Relaxed surfaces of Sr3GeO5 (Pa-3)

Miller indices refer to the conventional cell with roughly a = 10.2 Å. A slab's termination, or an adsorbate's site, needn't be the most stable one. Unless it was free, the lattice is the bulk crystal's, which may come from another functional.

A (110) slab (16 Ge, 80 O and 48 Sr atoms), relaxed in r2SCAN+rVV10 with the first 62 atoms held:
144
Lattice="10.3012 0 0 0 14.5681 0 0 0 30.0917" pbc="T T F"
O 2.317 9.632 11.881
O 7.467 9.582 11.931
O 8.578 3.642 12.02
O 2.611 12.428 12.089
Ge 2.72 10.926 13.021
O 9.591 11.084 13.017
O 5.86 3.85 13.067
Sr 2.595 7.248 13.093
O 0 0 13.225
O 5.151 0 13.225
O 3.427 2.437 13.225
Ge 2.431 3.846 13.225
O 0 7.284 13.225
O 5.151 7.284 13.225
Ge 7.87 10.722 13.225
O 6.874 12.131 13.225
Sr 7.706 14.436 13.189
Sr 2.595 0.132 13.261
O 0.71 3.484 13.433
Ge 7.582 3.642 13.429
Sr 7.706 7.32 13.357
O 4.441 10.718 13.383
O 7.691 2.14 14.361
O 1.723 10.926 14.43
O 2.834 4.986 14.519
O 7.985 4.936 14.569
O 7.761 9.79 14.727
Sr 5.083 1.891 14.948
Sr 0.068 9.203 14.976
Sr 0.118 12.685 15.012
Sr 5.269 12.713 14.984
Sr 10.233 1.751 15.143
Sr 0.118 5.497 15.108
Sr 5.269 5.525 15.08
Sr 5.219 9.007 15.116
O 2.611 8.42 15.365
O 2.834 13.274 15.523
O 7.985 13.224 15.573
O 2.54 1.502 15.731
O 6.874 7.284 15.662
Ge 2.431 0 16.663
O 5.86 0.158 16.659
O 9.591 7.492 16.709
Sr 2.556 10.89 16.735
Sr 7.745 3.51 16.831
O 8.578 1.205 16.867
O 0 3.642 16.867
O 5.151 3.642 16.867
Sr 2.556 3.774 16.903
O 1.723 6.079 16.867
Ge 2.72 7.488 16.867
O 0 10.926 16.867
O 5.151 10.926 16.867
Ge 7.582 14.364 16.867
Sr 7.745 10.962 16.999
O 0.71 14.36 17.025
O 4.441 7.126 17.075
Ge 7.87 7.284 17.071
O 7.761 5.782 18.003
O 3.427 0 18.072
O 2.317 8.628 18.161
O 7.467 8.578 18.211
Sr 5.165 1.431 7.971
Sr 10.245 5.444 8.016
Sr 5.107 5.6 8.012
Sr 0.046 9.212 8.021
O 2.787 1.413 8.151
O 7.78 5.633 8.28
O 2.608 5.771 8.255
O 2.397 8.753 8.307
O 7.417 1.136 8.411
O 8.212 8.496 8.746
Ge 2.319 7.262 9.235
O 2.077 13.235 9.285
O 5.149 3.634 9.357
Ge 7.568 7.017 9.429
Ge 2.764 0.232 9.481
Sr 2.416 3.414 9.518
O 0.002 3.86 9.586
O 5.82 7.104 9.635
O 0.551 7.181 9.584
Sr 2.735 10.949 9.6
Sr 7.816 3.358 9.681
O 10.234 10.709 9.667
Sr 7.458 10.775 9.66
O 4.538 0.091 9.808
Ge 7.977 0.179 9.782
O 9.708 0.197 9.897
O 5.091 10.853 9.955
O 7.463 13.115 10.181
O 3.269 7.217 10.676
O 2.261 1.208 10.894
O 8.176 6.571 11.002
Sr 0.231 12.804 10.995
O 7.439 1.244 11.134
Sr 4.977 5.516 11.413
Sr 4.975 8.981 11.356
Sr 10.115 9.047 11.411
Sr 5.184 12.774 11.384
Sr 5.049 1.822 11.518
Sr 10.222 1.828 11.533
Sr 10.244 5.368 11.549
O 2.569 4.728 11.7
O 7.72 13.482 18.392
Sr 5.094 12.842 18.543
Sr 5.072 1.814 18.558
Sr 10.2 1.82 18.574
Sr 0.033 5.436 18.708
Sr 4.964 9.163 18.681
Sr 10.125 9.229 18.736
Sr 10.127 12.695 18.679
O 2.289 2.398 18.958
Sr 5.381 5.406 19.097
O 3.026 11.639 19.089
O 7.411 2.434 19.197
O 8.42 10.993 19.415
O 2.312 5.095 19.911
O 10.241 7.357 20.136
O 4.558 3.445 20.195
Ge 2.827 3.463 20.31
O 9.688 3.551 20.283
Sr 2.666 0.284 20.41
Sr 2.307 7.436 20.432
O 5.083 7.501 20.425
Sr 7.886 7.262 20.492
O 5.702 11.029 20.507
O 0.67 11.106 20.457
O 5.153 14.35 20.506
Sr 7.567 0.228 20.574
Ge 7.915 3.41 20.611
O 10.3 0.008 20.735
Ge 2.418 11.193 20.663
O 7.228 4.975 20.807
Ge 7.47 10.948 20.856
O 3.062 9.714 21.346
O 2.266 2.506 21.681
O 7.548 9.457 21.784
O 7.758 12.439 21.836
O 2.63 12.577 21.812
O 7.937 2.229 21.94
Sr 0.014 2.211 22.12
Sr 5.197 8.998 22.071
Sr 10.258 12.61 22.079
Sr 5.094 12.766 22.076

A (111) slab (16 Ge, 80 O and 48 Sr atoms), relaxed in r2SCAN+rVV10 with the first 54 atoms held:
144
Lattice="14.5681 0 0 7.284 12.6163 0 0 0 27.2948" pbc="T T F"
Sr 5.429 0.919 12.143
Sr 1.723 1.036 12.064
Sr 12.809 0.974 12.064
Ge 14.772 4.088 12.077
Sr 11.058 4.242 12.143
Sr 5.365 7.455 12.143
Ge 10.722 10.396 12.077
Sr 7.32 10.606 12.064
Ge 18.21 10.749 12.077
Sr 12.817 7.248 12.201
Sr 16.451 7.476 12.201
Sr 14.436 10.509 12.201
Sr 9.175 1.051 12.279
Sr 3.606 4.145 12.279
Sr 9.071 7.421 12.279
Ge 7.284 4.205 12.41
O 13.363 4.901 12.652
O 18.21 9.122 12.652
O 12.131 11.209 12.652
O 5.99 3.218 13.109
O 8.786 3.578 13.109
O 7.076 5.82 13.109
O 15.704 3.309 13.367
O 9.582 9.978 13.367
O 18.418 11.946 13.367
O 0 0 13.647
O 7.284 0 13.647
O 3.642 6.308 13.647
O 10.926 6.308 13.647
O 3.434 0.671 13.928
O 12.27 2.639 13.928
O 6.148 9.307 13.928
O 14.776 6.796 14.186
O 13.066 9.038 14.186
O 15.862 9.398 14.186
O 9.721 1.407 14.642
O 3.642 3.494 14.642
O 8.489 7.715 14.642
Ge 14.568 8.411 14.884
Sr 12.781 5.196 15.015
Sr 18.246 8.471 15.015
Sr 12.677 11.566 15.015
Sr 7.416 2.107 15.094
Sr 5.401 5.14 15.094
Sr 9.035 5.369 15.094
Ge 3.642 1.867 15.217
Sr 14.532 2.011 15.231
Ge 11.13 2.22 15.217
Sr 16.487 5.161 15.152
Sr 10.794 8.374 15.152
Ge 7.08 8.529 15.217
Sr 9.043 11.642 15.231
Sr 20.129 11.58 15.231
Sr 16.423 11.697 15.152
O 14.551 4.389 8.21
O 18.043 10.442 8.195
O 5.773 1.2 8.362
O 10.654 4.54 8.417
O 7.32 10.897 8.446
O 8.686 0.541 8.465
O 1.551 0.754 8.451
O 13.17 0.857 8.496
O 3.435 4.766 8.541
O 5.405 7.007 8.479
O 9.967 7.498 8.493
Sr 19.951 9.461 8.815
Sr 12.754 3.207 8.864
Sr 16.235 3.139 9.006
Sr 18.291 12.527 9.044
Ge 7.325 12.591 8.955
Sr 3.707 0.196 9.086
Ge 7.095 0.324 9.14
Ge 10.778 6.1 9.207
Sr 15.027 6.291 9.239
Sr 16.192 9.826 9.213
Ge 4.009 6.259 9.251
Sr 9.026 9.541 9.276
Sr 9.083 2.9 9.39
Sr 5.311 3.355 9.418
Sr 7.535 6.359 9.415
Sr 12.598 8.993 9.393
O 13.794 11.257 9.446
O 12.44 6.557 9.658
O 17.33 7.454 9.678
O 7.329 4.195 10.629
O 7.274 1.216 10.678
O 3.674 2.07 10.687
O 10.855 2.088 10.736
O 4.795 5.609 10.732
O 9.811 5.788 10.674
O 7.441 8.406 10.695
O 14.478 8.459 10.748
O 7.364 12.567 10.718
O 9.965 11.347 10.799
O 14.363 2.791 10.96
O 19.547 11.005 10.961
O 11.073 8.875 11.231
O 16.692 11.178 11.246
O 15.921 5.17 11.263
O 10.772 3.76 16.035
O 5.135 1.385 16.053
O 5.964 7.441 16.07
O 12.061 1.206 16.32
O 2.433 1.613 16.477
O 7.237 4.215 16.531
O 7.481 9.706 16.47
O 14.621 4.153 16.617
O 14.62 8.337 16.602
O 18.305 10.399 16.596
O 10.869 10.617 16.645
O 7.353 12.586 16.586
O 17.444 6.891 16.704
O 11.954 6.955 16.659
O 14.391 11.38 16.741
O 7.987 1.481 17.448
O 4.577 4.729 17.697
O 9.249 6.228 17.685
Sr 6.759 6.141 17.95
Sr 5.897 2.667 17.953
Sr 19.948 9.425 17.98
Sr 10.995 12.61 17.989
Sr 9.43 3.56 18.105
Ge 10.962 6.621 18.107
Sr 12.913 9.416 18.069
Ge 14.753 12.505 18.084
Sr 12.687 3.095 18.23
Sr 16.226 3.23 18.18
Ge 18.092 6.126 18.161
Sr 16.261 9.336 18.154
Sr 9.175 9.628 18.248
Sr 14.373 6.385 18.308
Ge 7.358 12.594 18.349
Sr 11.017 0.025 18.465
O 14.576 1.665 18.839
O 11.803 5.284 18.828
O 20.575 11.564 18.828
O 5.923 0.278 18.859
O 4.669 7.266 18.886
O 10.901 8.197 18.883
O 16.089 11.7 18.851
O 8.913 11.89 18.853
O 16.68 5.46 18.951
O 10.831 2.157 19.083
O 14.532 8.418 19.285

A (210) slab (24 Ge, 120 O and 72 Sr atoms), relaxed in r2SCAN+rVV10 with the first 92 atoms held:
216
Lattice="10.3012 0 0 0 23.0341 0 0 0 29.2872" pbc="T T F"
Sr 7.706 4.493 12.307
Sr 5.083 10.48 12.347
O 7.691 11.116 12.296
Sr 7.745 16.01 12.307
Sr 0.068 21.997 12.347
O 7.761 22.633 12.296
O 1.723 0.771 12.374
O 0 4.607 12.382
O 5.151 4.607 12.382
O 8.578 8.443 12.391
Sr 10.233 10.251 12.418
O 3.427 12.288 12.374
O 0 16.124 12.382
O 5.151 16.124 12.382
O 6.874 19.96 12.391
Sr 5.219 21.768 12.418
Sr 2.595 4.721 12.458
O 2.54 9.615 12.468
Sr 2.556 16.238 12.458
O 2.611 21.132 12.468
O 3.427 6.919 13.153
O 1.723 18.436 13.153
O 5.86 8.309 13.45
O 9.591 19.826 13.45
Sr 0.118 2.256 13.482
Sr 5.269 2.29 13.465
Sr 5.032 13.773 13.482
Sr 10.183 13.808 13.465
Ge 2.431 8.255 13.599
Ge 2.72 19.772 13.599
O 0.71 7.846 13.681
Ge 7.582 7.997 13.728
O 4.441 19.363 13.681
Ge 7.87 19.515 13.728
O 7.691 6.278 14.137
O 7.761 17.795 14.137
O 7.985 2.589 14.185
O 2.834 2.652 14.153
O 7.467 14.106 14.185
O 2.317 14.169 14.153
Sr 2.556 0.008 14.549
Sr 2.595 11.525 14.549
Sr 5.083 5.856 14.615
Sr 0.068 17.373 14.615
O 0 0 14.686
O 5.151 0 14.686
O 0 11.517 14.686
O 5.151 11.517 14.686
Sr 10.233 5.661 14.756
Sr 7.706 11.509 14.822
Sr 5.219 17.178 14.756
Sr 7.745 23.026 14.822
O 2.54 5.239 15.235
O 2.834 8.928 15.187
O 7.985 8.865 15.218
O 2.611 16.757 15.235
O 2.317 20.445 15.187
O 7.467 20.382 15.218
Ge 2.431 3.52 15.644
Ge 2.72 15.037 15.644
O 5.86 3.671 15.69
O 9.591 15.188 15.69
Ge 7.582 3.262 15.773
Ge 7.87 14.779 15.773
O 0.71 3.208 15.922
Sr 0.118 9.227 15.907
Sr 5.269 9.261 15.89
O 4.441 14.725 15.922
Sr 5.032 20.744 15.907
Sr 10.183 20.779 15.89
O 8.578 4.598 16.218
O 6.874 16.115 16.218
O 7.691 1.902 16.903
Sr 7.745 6.796 16.914
O 7.761 13.419 16.903
Sr 7.706 18.314 16.914
Sr 10.233 1.037 17.025
Sr 5.083 1.266 16.954
O 3.427 3.074 16.98
O 0 6.91 16.989
O 5.151 6.91 16.989
O 6.874 10.746 16.998
Sr 5.219 12.554 17.025
Sr 0.068 12.783 16.954
O 1.723 14.591 16.98
O 0 18.427 16.989
O 5.151 18.427 16.989
O 8.578 22.263 16.998
O 2.54 0.401 17.075
Sr 2.556 7.024 17.065
O 2.611 11.918 17.075
Sr 2.595 18.541 17.065
Sr 7.7 2.31 7.854
Sr 2.62 2.424 7.892
Sr 5.169 7.757 7.872
Sr 7.752 13.827 7.854
Sr 2.53 13.941 7.892
Sr 10.283 19.274 7.872
O 10.208 2.081 7.995
O 2.777 7.624 8.037
O 5.244 13.598 7.995
O 2.374 19.141 8.037
O 5.091 2.084 8.06
O 0.06 13.601 8.06
O 7.421 7.341 8.197
O 8.031 18.858 8.197
O 2.111 4.642 8.266
O 3.04 16.159 8.266
O 7.42 4.322 8.9
Ge 2.781 6.094 8.914
O 8.032 15.839 8.9
Ge 2.37 17.611 8.914
Ge 7.974 5.976 9.145
Ge 7.477 17.493 9.145
Sr 5.159 0.044 9.197
Sr 0.005 0.107 9.155
O 4.554 5.859 9.152
Sr 5.146 11.624 9.155
Sr 10.293 11.561 9.197
O 0.597 17.376 9.152
O 9.701 5.905 9.266
O 5.751 17.422 9.266
O 2.492 0.206 9.54
O 7.678 0.205 9.472
O 2.659 11.723 9.54
O 7.773 11.722 9.472
Sr 0.237 3.764 9.767
Sr 4.913 15.281 9.767
O 5.169 9.215 9.946
O 10.283 20.732 9.946
Sr 5.206 3.637 9.96
Sr 2.402 9.081 9.97
Sr 10.246 15.154 9.96
Sr 2.749 20.598 9.97
Sr 7.815 9.009 10.141
Sr 7.637 20.526 10.141
O 0.005 9.372 10.194
O 5.145 20.889 10.194
O 2.589 2.861 10.507
O 2.561 14.378 10.507
O 2.264 6.492 10.573
O 2.886 18.009 10.573
O 7.437 6.441 10.794
O 8.015 17.958 10.794
Ge 2.756 1.186 11.047
Ge 2.395 12.703 11.047
Ge 7.922 0.925 11.128
Ge 7.529 12.442 11.128
O 9.634 1.347 11.159
O 5.818 12.864 11.159
O 6.916 2.321 11.313
Sr 10.218 6.94 11.346
Sr 5.062 6.951 11.346
O 8.536 13.838 11.313
Sr 0.089 18.468 11.346
Sr 5.234 18.457 11.346
O 4.446 0.911 11.447
O 0.705 12.428 11.447
Sr 5.031 4.607 18.024
Sr 10.211 4.561 18.018
O 1.728 9.259 17.997
Sr 0.119 16.124 18.024
Sr 5.241 16.078 18.018
O 3.423 20.776 17.997
O 9.59 10.64 18.057
O 5.862 22.157 18.057
Ge 2.744 10.627 18.299
Ge 2.407 22.144 18.299
O 4.475 10.197 18.411
Ge 7.866 10.329 18.353
O 0.676 21.714 18.411
Ge 7.586 21.846 18.353
O 2.269 5.046 18.516
O 2.881 16.563 18.516
O 7.766 8.607 18.653
O 7.686 20.124 18.653
O 7.363 4.993 18.782
O 8.089 16.51 18.782
O 5.169 2.053 19.25
Sr 2.667 2.562 19.258
Sr 10.29 7.883 19.322
O 10.282 13.57 19.25
Sr 2.484 14.079 19.258
Sr 5.162 19.4 19.322
Sr 7.588 2.447 19.402
Sr 7.863 13.964 19.402
O 0.035 2.221 19.487
O 5.115 13.738 19.487
Sr 5.554 7.746 19.564
Sr 9.898 19.263 19.564
O 7.5 11.352 19.794
O 7.951 22.869 19.794
O 2.463 11.487 19.865
O 2.687 23.004 19.865
O 4.465 5.746 20.029
O 0.685 17.263 20.029
O 9.658 5.685 20.149
O 5.794 17.202 20.149
Sr 5.132 0.009 20.183
Ge 2.729 5.654 20.164
Sr 0.018 11.526 20.183
Ge 2.422 17.171 20.164
Sr 0.076 0.022 20.296
O 2.06 7.243 20.334
Sr 5.075 11.539 20.296
O 3.091 18.76 20.334
Ge 7.878 5.456 20.442
Ge 7.574 16.973 20.442
O 7.2 6.898 21.046
O 8.252 18.415 21.046
O 2.255 4.241 21.118
O 2.896 15.758 21.118
O 7.942 3.908 21.314
O 7.51 15.425 21.314
Sr 0.018 3.925 21.558
Sr 5.133 15.442 21.558

A (201) slab (24 Ge, 120 O and 72 Sr atoms), relaxed in r2SCAN+rVV10 with the first 128 atoms held:
216
Lattice="10.3012 0 0 0 23.0341 0 0 0 31.5063" pbc="T T F"
O 2.317 5.139 11.949
O 2.54 20.645 11.897
O 7.467 5.108 12.012
Sr 2.595 11.442 12.184
O 0 0 12.298
O 5.151 0 12.298
Sr 2.556 0.136 12.29
Sr 5.032 5.811 12.346
Sr 10.183 5.828 12.311
O 8.578 7.681 12.307
O 0 11.517 12.298
O 5.151 11.517 12.298
O 1.723 15.353 12.289
Sr 0.118 17.206 12.285
Sr 5.269 17.224 12.25
Sr 7.745 22.898 12.306
Sr 7.706 11.593 12.412
O 2.834 17.926 12.584
O 7.985 17.895 12.647
O 7.761 2.389 12.699
O 7.761 14.369 12.931
O 8.578 20.722 13.069
O 5.86 8.209 13.234
O 5.86 19.663 13.203
Sr 0.068 2.339 13.335
Ge 2.431 19.515 13.256
Ge 2.431 8.255 13.385
Sr 0.068 13.891 13.353
Sr 5.219 13.75 13.547
Ge 7.582 19.386 13.514
Sr 5.219 2.268 13.564
Ge 7.582 8.126 13.643
O 0.71 7.978 13.697
O 0.71 19.432 13.665
O 3.427 6.919 13.831
O 2.611 13.272 13.969
O 2.611 2.217 14.2
O 2.834 9.746 14.253
O 7.985 9.715 14.316
Sr 2.556 16.048 14.488
Sr 7.706 4.47 14.609
O 0 4.607 14.601
O 5.151 4.607 14.601
Sr 2.595 4.743 14.594
Sr 0.118 10.417 14.649
Sr 5.269 10.435 14.614
O 6.874 12.288 14.61
O 0 16.124 14.601
O 5.151 16.124 14.601
O 3.427 19.96 14.593
Sr 5.032 21.813 14.588
Sr 10.183 21.83 14.554
Sr 7.745 16.199 14.715
O 2.317 22.533 14.887
O 7.691 6.996 15.003
O 7.467 22.501 14.95
O 7.691 18.976 15.234
O 6.874 2.295 15.372
O 9.591 1.236 15.506
O 9.591 12.816 15.537
Ge 2.72 1.087 15.56
Sr 5.083 6.946 15.638
Ge 2.72 12.862 15.689
Sr 5.083 18.498 15.656
Ge 7.87 0.958 15.818
Sr 10.233 6.875 15.868
Ge 7.87 12.733 15.947
Sr 10.233 18.357 15.85
O 4.441 1.004 15.969
O 4.441 12.585 16
O 1.723 11.526 16.134
O 2.54 17.878 16.272
O 2.54 6.824 16.504
O 7.467 14.322 16.619
O 2.317 14.353 16.556
Sr 2.595 20.655 16.791
O 1.723 1.533 16.896
Sr 0.118 3.386 16.892
Sr 5.269 3.403 16.857
Sr 7.745 9.077 16.913
O 0 9.214 16.905
O 5.151 9.214 16.905
Sr 2.556 9.35 16.897
Sr 10.183 15.042 16.918
O 8.578 16.895 16.914
O 0 20.731 16.905
O 5.151 20.731 16.905
Sr 5.032 15.024 16.953
Sr 7.706 20.806 17.019
O 2.834 4.106 17.191
O 7.985 4.074 17.254
O 7.761 11.603 17.306
O 7.761 0.549 17.537
O 8.578 6.901 17.676
O 5.86 5.843 17.809
O 5.86 17.423 17.841
Ge 2.431 5.694 17.863
Sr 0.068 11.553 17.942
Sr 0.068 0.07 17.959
Ge 2.431 17.469 17.992
Ge 7.582 5.565 18.121
Sr 5.219 11.482 18.171
Sr 5.219 22.964 18.154
O 0.71 5.611 18.272
O 0.71 17.191 18.304
Ge 7.582 17.34 18.25
O 3.427 16.133 18.438
O 2.611 22.485 18.576
O 2.611 11.431 18.807
O 7.985 18.928 18.922
O 2.834 18.96 18.859
Sr 2.556 2.228 19.095
O 0 2.303 19.208
O 5.151 2.303 19.208
O 3.427 6.14 19.199
Sr 5.032 7.992 19.195
Sr 10.183 8.01 19.16
Sr 7.706 13.684 19.216
O 0 13.82 19.208
O 5.151 13.82 19.208
Sr 2.595 13.957 19.2
Sr 5.269 19.649 19.221
O 6.874 21.501 19.217
Sr 7.745 2.379 19.322
Sr 0.118 19.631 19.256
O 2.317 8.712 19.494
O 7.467 8.681 19.557
O 7.691 16.21 19.609
O 7.627 8.495 8.354
O 9.435 22.105 8.804
O 6.051 22.243 8.842
Sr 5.205 4.79 9.046
O 5.998 10.79 9.024
Ge 7.61 10.041 9.121
O 9.148 10.912 9.082
Sr 5.048 16.233 9.167
O 2.889 4.374 9.299
Ge 7.757 22.156 9.293
O 2.719 16.033 9.616
O 7.011 3.41 9.821
Sr 10.131 1.421 9.92
Sr 10.109 12.812 9.933
Sr 2.346 6.775 9.976
Sr 7.959 6.944 10.045
Sr 5.595 1.389 10.065
O 5.018 6.765 10.143
Sr 5.21 12.632 10.094
Sr 2.412 18.367 10.126
O 4.969 18.373 10.058
Sr 8.007 18.365 10.143
O 7.843 0.707 10.154
O 0.086 7.042 10.243
O 2.412 13.187 10.425
O 7.502 13.28 10.402
O 0.05 18.608 10.35
O 6.994 16.135 10.509
O 7.654 20.796 10.481
Ge 2.788 3.717 10.933
O 7.588 9.64 10.897
Ge 2.712 14.859 10.945
Sr 5.216 20.712 10.912
O 1.971 2.152 11.042
Sr 5.228 9.106 10.963
O 9.629 15.032 11.02
O 9.661 3.494 11.127
Sr 10.06 9.22 11.157
Ge 7.912 14.79 11.204
Sr 10.169 20.821 11.162
O 4.506 3.392 11.338
Ge 7.911 3.549 11.336
O 4.48 14.898 11.334
O 2.604 8.795 11.652
O 7.754 5.025 19.855
Ge 2.76 10.272 20.17
O 9.656 10.428 20.168
O 9.63 21.957 20.173
Sr 4.91 4.601 20.349
Sr 5.019 16.034 20.344
Ge 2.762 22.065 20.302
O 4.51 10.326 20.379
Sr 0.077 4.714 20.543
O 7.122 11.668 20.464
O 4.478 21.823 20.486
O 2.437 4.18 20.61
Ge 7.938 10.104 20.573
Sr 0.065 16.142 20.594
Ge 7.862 21.995 20.561
O 2.504 16.059 21.025
O 1.844 20.719 20.997
O 2.352 0.541 21.104
O 7.562 0.634 21.081
O 5.2 18.247 21.156
O 5.236 6.779 21.263
Sr 0.06 1.188 21.412
O 10.168 7.055 21.363
Sr 0.445 12.431 21.441
O 2.692 13.113 21.352
Sr 2.857 18.489 21.363
Sr 7.562 18.488 21.38
O 10.12 18.481 21.449
Sr 2.809 6.876 21.461
Sr 7.497 7.045 21.53
Sr 4.959 1.008 21.574
Sr 4.98 12.4 21.586
O 1.861 10.411 21.686
O 7.87 20.822 21.891
O 8.039 9.447 22.207
Ge 2.607 14.698 22.213
Sr 10.198 20.622 22.339
O 3.997 2.908 22.424
Ge 2.459 3.779 22.385
O 0.848 3.031 22.483
Sr 0.055 9.03 22.461
O 0.9 14.611 22.664
O 4.285 14.749 22.703
O 2.476 5.325 23.152

A (110) slab (16 Ge, 80 O and 48 Sr atoms), relaxed in r2SCAN+rVV10 with the first 60 atoms held:
144
Lattice="10.3012 0 0 0 14.5681 0 0 0 30.0366" pbc="T T F"
O 7.467 9.582 11.903
O 8.578 3.642 11.993
O 2.611 12.428 12.061
O 5.86 3.85 13.039
Ge 2.72 10.926 12.993
O 9.591 11.084 12.989
Sr 2.595 7.248 13.065
O 0 0 13.197
O 5.151 0 13.197
Sr 2.595 0.132 13.233
O 3.427 2.437 13.197
Ge 2.431 3.846 13.197
O 0 7.284 13.197
O 5.151 7.284 13.197
Ge 7.87 10.722 13.197
O 6.874 12.131 13.197
Sr 7.706 14.436 13.162
Sr 7.706 7.32 13.329
O 0.71 3.484 13.405
Ge 7.582 3.642 13.401
O 4.441 10.718 13.355
O 7.691 2.14 14.333
O 1.723 10.926 14.402
O 7.985 4.936 14.541
O 2.834 4.986 14.492
O 7.761 9.79 14.699
Sr 5.083 1.891 14.921
Sr 0.068 9.203 14.948
Sr 0.118 12.685 14.984
Sr 5.269 12.713 14.956
Sr 10.233 1.751 15.116
Sr 0.118 5.497 15.08
Sr 5.269 5.525 15.053
Sr 5.219 9.007 15.088
O 2.611 8.42 15.337
O 7.985 13.224 15.545
O 2.834 13.274 15.495
O 6.874 7.284 15.635
O 2.54 1.502 15.703
Ge 2.431 0 16.635
O 5.86 0.158 16.631
O 9.591 7.492 16.681
Sr 2.556 10.89 16.707
O 8.578 1.205 16.839
Sr 7.745 3.51 16.804
O 0 3.642 16.839
O 5.151 3.642 16.839
O 1.723 6.079 16.839
Ge 2.72 7.488 16.839
O 0 10.926 16.839
O 5.151 10.926 16.839
Ge 7.582 14.364 16.839
Sr 2.556 3.774 16.875
O 4.441 7.126 17.047
Ge 7.87 7.284 17.043
Sr 7.745 10.962 16.971
O 0.71 14.36 16.997
O 3.427 0 18.044
O 7.761 5.782 17.976
O 2.317 8.628 18.134
Sr 10.284 13.356 7.95
Sr 0.095 5.397 7.954
Sr 10.3 9.155 7.998
O 7.74 14.177 8.015
O 3.143 1.394 8.077
Sr 5.613 1.352 8.256
O 2.452 5.819 8.304
O 8.152 5.965 8.273
O 2.319 8.863 8.397
O 2.087 13.347 9.03
O 10.139 11.238 9.1
Ge 2.319 7.303 9.241
O 8.366 8.724 9.194
Sr 2.716 3.549 9.332
Ge 2.948 0.259 9.418
Ge 7.606 7.145 9.476
O 5.219 3.438 9.64
O 0.051 3.783 9.56
O 0.541 7.247 9.645
Sr 7.429 10.933 9.639
Sr 2.779 11 9.558
O 5.903 7.307 9.685
Ge 8.052 14.494 9.709
Sr 7.702 3.934 9.78
O 9.818 0.053 9.852
O 5.09 10.936 9.937
O 4.635 14.512 9.885
O 7.338 1.433 10.254
O 3.248 7.293 10.7
O 2.331 1.189 10.797
O 7.697 13.176 10.816
O 8.114 6.386 11.018
Sr 4.968 5.575 11.132
Sr 0.016 1.95 11.299
Sr 5.023 8.96 11.278
Sr 10.036 8.953 11.336
Sr 0.196 12.771 11.334
Sr 5.065 1.889 11.515
Sr 0.017 5.377 11.479
Sr 5.171 12.721 11.502
O 2.567 4.72 11.667
O 2.173 9.692 11.834
O 7.324 8.519 18.202
O 7.717 13.49 18.369
Sr 10.216 1.753 18.522
Sr 0.02 5.489 18.535
Sr 5.167 12.833 18.557
Sr 5.167 1.692 18.737
Sr 5.346 5.439 18.702
Sr 4.885 9.257 18.701
Sr 10.173 9.25 18.758
Sr 10.118 12.635 18.904
O 2.963 11.824 19.018
O 7.481 2.453 19.24
O 2.547 5.034 19.221
O 8.399 10.917 19.336
O 2.188 2.209 19.782
O 10.241 7.274 20.099
O 4.667 3.589 20.185
O 9.785 3.698 20.151
Ge 2.902 3.717 20.328
Sr 2.551 14.276 20.256
O 0.069 0.204 20.397
Sr 2.278 7.277 20.397
O 0.752 10.903 20.351
O 5.692 10.964 20.392
Sr 7.93 7.21 20.478
O 5.201 14.427 20.477
Ge 8.099 3.383 20.619
Ge 2.455 11.065 20.561
Sr 7.867 0.093 20.705
O 3.215 9.487 20.842
Ge 7.47 10.907 20.795
O 4.988 6.972 20.937
O 7.237 4.863 21.007
O 7.47 9.347 21.639
O 7.602 12.392 21.732
Sr 0.463 2.29 21.78
O 3.002 12.245 21.764
O 8.294 2.248 21.96
O 2.589 4.033 22.022
Sr 5.149 9.055 22.038
Sr 5.133 4.854 22.087
Sr 5.246 12.813 22.083

A (100) slab (8 Ge, 40 O and 24 Sr atoms), relaxed in r2SCAN+rVV10 with the first 34 atoms held:
72
Lattice="10.3012 0 0 0 10.3012 0 0 0 24.6875" pbc="T T F"
O 7.691 2.834 10.417
O 7.761 7.985 10.417
Sr 5.083 2.595 11.009
Sr 0.068 7.745 11.009
O 0 0 11.127
O 5.151 0 11.127
Sr 2.595 5.032 11.059
O 0 5.151 11.127
O 5.151 5.151 11.127
Sr 2.556 10.183 11.059
Sr 7.745 0.118 11.195
Sr 10.233 2.556 11.246
Sr 7.706 5.269 11.195
Sr 5.219 7.706 11.246
O 2.54 2.317 11.837
O 2.611 7.467 11.837
O 8.578 1.723 12.851
O 6.874 6.874 12.851
O 5.86 2.611 13.444
O 9.591 7.761 13.444
Ge 2.431 2.72 13.558
Ge 2.72 7.87 13.558
Sr 5.032 0.068 13.722
Sr 10.183 0.068 13.683
O 2.834 4.441 13.667
O 7.985 4.441 13.738
Sr 0.118 5.219 13.722
Sr 5.269 5.219 13.683
O 2.317 9.591 13.667
O 7.467 9.591 13.738
Ge 7.582 2.72 13.847
Ge 7.87 7.87 13.847
O 0.71 2.611 13.961
O 4.441 7.761 13.961
O 8.696 3.117 7.635
O 6.756 8.268 7.635
O 5.839 2.558 8.42
Sr 9.933 4.996 8.393
Sr 5.354 5.061 8.45
O 9.612 7.709 8.42
Sr 5.519 10.146 8.393
Sr 10.097 10.212 8.45
O 3.192 0.802 8.689
Ge 7.571 2.377 8.688
O 1.959 5.953 8.689
Ge 7.88 7.528 8.688
O 7.842 0.605 8.795
Ge 2.528 2.342 8.828
O 7.61 5.755 8.795
Ge 2.622 7.493 8.828
O 0.836 2.452 8.894
O 4.314 7.603 8.894
O 3.461 3.682 9.229
O 1.69 8.833 9.229
O 3.423 1.66 14.48
O 1.728 6.81 14.48
O 7.727 2.417 15.63
O 7.725 7.568 15.63
O 5.217 5.147 16.133
Sr 7.762 5.112 16.111
Sr 7.69 10.262 16.111
O 10.234 10.298 16.133
Sr 4.837 2.598 16.164
O 10.208 5.135 16.212
Sr 0.314 7.749 16.164
O 5.243 10.286 16.212
Sr 2.564 0.095 16.283
Sr 2.587 5.246 16.283
Sr 0.21 2.63 16.359
Sr 4.941 7.781 16.359
O 2.506 2.818 16.881
O 2.644 7.968 16.881
